Relaxed structures: F-43m ZnSe(110) on P-4m2 AlGaAs2(100) [zincblende (110)]

1 cell of ZnSe(110) on 1 of AlGaAs2(100), with [1-10] along [010]; the film is strained by +0.5% and +0.1% in the plane and −0.2% along its normal. The learned potential PET-MAD placed the film on the substrate, for up to three pairs of terminations. DFT then relaxed up to 6 Å on each side of the interface, with the rest of the substrate held and the rest of the film rigid, and the same atoms of each slab alone.

The interface (6 Al, 12 As, 6 Ga, 10 Se and 10 Zn atoms), relaxed in r2SCAN+rVV10:
44
Lattice="3.9959 0 0 0 5.6719 0 0 0 56" pbc="T T F"
As 1.995 4.082 6.879
Ga 3.993 5.254 7.571
Al 1.998 2.846 9.011
As 3.994 1.431 9.128
As 2.001 4.216 11.083
Ga 0.004 5.653 11.126
As 0 1.421 13.104
Al 1.998 2.836 13.104
Ga 0 0 15.102
As 1.998 4.251 15.102
As 0 1.421 17.1
Al 1.998 2.836 17.1
Ga 0 0 19.098
As 1.998 4.251 19.098
As 0 1.421 21.096
Al 1.998 2.836 21.096
Ga 0 0 23.094
As 1.998 4.251 23.094
As 3.993 1.425 25.082
Al 1.995 2.837 25.094
Ga 0 0.004 27.077
As 1.997 4.25 27.09
Al 1.995 2.769 29.035
As 3.992 1.388 29.087
Zn 3.993 5.599 30.993
Se 1.995 4.125 31.074
Se 3.992 1.255 33.056
Zn 1.995 2.662 33.062
Se 1.993 4.101 35.03
Zn 3.992 5.511 35.049
Se 3.991 1.262 37.024
Zn 1.993 2.679 37.024
Se 1.993 4.098 39.016
Zn 3.991 5.515 39.016
Se 3.991 1.262 41.008
Zn 1.993 2.679 41.008
Se 1.993 4.098 43.001
Zn 3.991 5.515 43.001
Se 3.992 1.244 45.009
Zn 1.995 2.668 44.966
Se 1.993 4.1 46.963
Zn 3.993 5.523 47.058
Zn 1.99 2.264 48.493
Se 3.99 1.137 49.121

The strained slab of F-43m ZnSe(110) alone (10 Se and 10 Zn atoms), relaxed in r2SCAN+rVV10:
20
Lattice="3.9959 0 0 0 5.6719 0 0 0 32" pbc="T T F"
Se 1.991 3.972 6.891
Zn 3.987 5.098 7.519
Zn 1.995 2.685 8.954
Se 3.991 1.262 9.05
Se 1.994 4.077 11.004
Zn 3.993 5.501 11.046
Se 3.991 1.262 13.012
Zn 1.993 2.679 13.012
Se 1.993 4.098 15.005
Zn 3.991 5.515 15.005
Se 3.991 1.262 16.997
Zn 1.993 2.679 16.997
Se 1.993 4.098 18.989
Zn 3.991 5.515 18.989
Se 3.992 1.244 20.998
Zn 1.995 2.668 20.954
Se 1.993 4.1 22.951
Zn 3.993 5.523 23.046
Zn 1.99 2.264 24.481
Se 3.99 1.137 25.109

The interface (6 Al, 12 As, 6 Ga, 10 Se and 10 Zn atoms), relaxed in r2SCAN+rVV10:
44
Lattice="3.9959 0 0 0 5.6719 0 0 0 56" pbc="T T F"
As 3.987 1.241 6.873
Al 1.989 2.427 7.53
Ga 0 0.022 9.02
As 1.997 4.26 9.112
As 3.993 1.405 11.087
Al 1.996 2.828 11.112
Ga 0 0 13.098
As 1.998 4.251 13.098
As 0 1.421 15.096
Al 1.998 2.836 15.096
Ga 0 0 17.094
As 1.998 4.251 17.094
As 0 1.421 19.091
Al 1.998 2.836 19.091
Ga 0 0 21.09
As 1.998 4.251 21.09
As 0 1.421 23.087
Al 1.998 2.836 23.087
As 2 4.252 25.083
Ga 0.003 5.671 25.085
As 0.004 1.422 27.086
Al 2.001 2.841 27.086
Ga 0.005 5.597 29.018
As 2.003 4.213 29.1
Zn 2.002 2.761 31.023
Se 0.004 1.304 31.082
Se 2.003 4.107 33.074
Zn 0.005 5.512 33.062
Se 0.005 1.274 35.046
Zn 2.003 2.683 35.057
Se 2.002 4.11 37.04
Zn 0.004 5.528 37.04
Se 0.004 1.274 39.032
Zn 2.002 2.692 39.032
Se 2.002 4.11 41.025
Zn 0.004 5.528 41.025
Se 0.004 1.274 43.017
Zn 2.002 2.692 43.017
Se 2.003 4.092 45.026
Zn 0.007 5.516 44.982
Se 0.005 1.276 46.979
Zn 2.005 2.699 47.074
Zn 0.002 5.112 48.509
Se 2.001 3.986 49.137
